Relaxed structures from a DFT study of an SnS-type monolayer of SnS; at +2% strain along the zigzag axis with the other axis held

They can include metastable forms, forms that only their symmetry keeps from distorting, and reference structures, such as a clean host or a free molecule. Many lattices were held, and may come from another functional.

A free-standing sheet (2 S and 2 Sn atoms), relaxed in r2SCAN+rVV10:
4
Lattice="4.3359 0 0 0 4.044 0 0 0 17" pbc="T T F"
Sn 2.365 2.022 7.102
S 0.197 0 7.37
S 2.365 2.022 9.63
Sn 0.197 0 9.898

A free-standing sheet (2 S and 2 Sn atoms), relaxed in r2SCAN+rVV10:
4
Lattice="4.3359 0 0 0 4.044 0 0 0 17" pbc="T T F"
Sn 2.583 2.022 7.015
S 4.313 0 7.417
S 2.146 2.022 9.541
Sn 0.417 4.043 9.944

A free-standing sheet (2 S and 2 Sn atoms), relaxed in r2SCAN+rVV10:
4
Lattice="4.3359 0 0 0 4.044 0 0 0 17" pbc="T T F"
Sn 2.023 2.022 7.029
S 0.229 0 7.429
S 2.333 2.022 9.571
Sn 0.54 0 9.971

A free-standing sheet (2 S and 2 Sn atoms), relaxed in r2SCAN+rVV10:
4
Lattice="4.3359 0 0 0 4.044 0 0 0 17" pbc="T T F"
Sn 2.365 2.175 7.075
S 0.197 3.891 7.401
S 2.365 1.869 9.599
Sn 0.197 0.153 9.925

A free-standing sheet (2 S and 2 Sn atoms), relaxed in r2SCAN+rVV10 while held at one point of the path of reversal:
4
Lattice="4.3359 0 0 0 4.044 0 0 0 17" pbc="T T F"
Sn 2.022 2.02 7.008
S 0.229 0.002 7.408
S 2.333 2.023 9.55
Sn 0.54 4.043 9.951

A free-standing sheet (2 S and 2 Sn atoms), relaxed in r2SCAN:
4
Lattice="4.4848 0 0 0 4.0254 0 0 0 17" pbc="T T F"
Sn 2.446 2.013 7.131
S 0.204 0 7.351
S 2.446 2.013 9.649
Sn 0.204 0 9.869

A free-standing sheet (2 S and 2 Sn atoms), relaxed in r2SCAN:
4
Lattice="4.4848 0 0 0 4.0254 0 0 0 17" pbc="T T F"
Sn 2.708 2.013 7.024
S 4.426 0 7.418
S 2.184 2.013 9.541
Sn 0.467 0 9.935

A free-standing sheet (2 S and 2 Sn atoms), relaxed in r2SCAN:
4
Lattice="4.4848 0 0 0 4.0254 0 0 0 17" pbc="T T F"
Sn 2.018 2.013 7.025
S 0.26 0 7.431
S 2.391 2.013 9.569
Sn 0.632 0 9.975

A free-standing sheet (2 S and 2 Sn atoms), relaxed in r2SCAN:
4
Lattice="4.4848 0 0 0 4.0254 0 0 0 17" pbc="T T F"
Sn 2.446 2.186 7.103
S 0.204 3.852 7.388
S 2.446 1.84 9.612
Sn 0.204 0.173 9.897

A free-standing sheet (2 S and 2 Sn atoms), relaxed in r2SCAN while held at one point of the path of reversal:
4
Lattice="4.4848 0 0 0 4.0254 0 0 0 17" pbc="T T F"
Sn 2.019 2.012 7.003
S 0.26 0 7.41
S 2.39 2.013 9.548
Sn 0.631 0.001 9.955

A free-standing sheet (2 S and 2 Sn atoms), relaxed in PBEsol:
4
Lattice="4.0879 0 0 0 4.1256 0 0 0 17" pbc="T T F"
Sn 2.312 2.052 7.087
S 0.104 0.011 7.323
S 2.148 2.073 9.636
Sn 0.268 4.115 9.871

A free-standing sheet (2 S and 2 Sn atoms), relaxed in PBEsol:
4
Lattice="4.0879 0 0 0 4.1256 0 0 0 17" pbc="T T F"
Sn 2.23 2.063 7.12
S 0.186 0 7.331
S 2.23 2.063 9.669
Sn 0.186 0 9.88

A free-standing sheet (2 S and 2 Sn atoms), relaxed in PBEsol:
4
Lattice="4.0879 0 0 0 4.1256 0 0 0 17" pbc="T T F"
Sn 2.23 2.162 7.103
S 0.186 4.027 7.348
S 2.23 1.964 9.652
Sn 0.186 0.099 9.897

A free-standing sheet (2 S and 2 Sn atoms), relaxed in PBEsol while held at one point of the path of reversal:
4
Lattice="4.0879 0 0 0 4.1256 0 0 0 17" pbc="T T F"
Sn 2.229 2.159 7.082
S 0.186 4.029 7.328
S 2.23 1.966 9.63
Sn 0.186 0.098 9.877

A free-standing sheet (2 S and 2 Sn atoms), relaxed in LDA:
4
Lattice="4.0279 0 0 0 4.0813 0 0 0 17" pbc="T T F"
Sn 2.258 2.027 7.075
S 0.122 0.014 7.347
S 2.135 2.055 9.612
Sn 0.245 4.066 9.884

A free-standing sheet (2 S and 2 Sn atoms), relaxed in LDA:
4
Lattice="4.0279 0 0 0 4.0813 0 0 0 17" pbc="T T F"
Sn 2.197 2.041 7.104
S 0.183 0 7.358
S 2.197 2.041 9.642
Sn 0.183 0 9.896

A free-standing sheet (2 S and 2 Sn atoms), relaxed in LDA:
4
Lattice="4.0279 0 0 0 4.0813 0 0 0 17" pbc="T T F"
Sn 2.197 2.129 7.088
S 0.183 3.992 7.375
S 2.197 1.952 9.625
Sn 0.183 0.089 9.912

A free-standing sheet (2 S and 2 Sn atoms), relaxed in LDA while held at one point of the path of reversal:
4
Lattice="4.0279 0 0 0 4.0813 0 0 0 17" pbc="T T F"
Sn 2.196 2.128 7.066
S 0.183 3.994 7.355
S 2.197 1.953 9.603
Sn 0.184 0.087 9.892
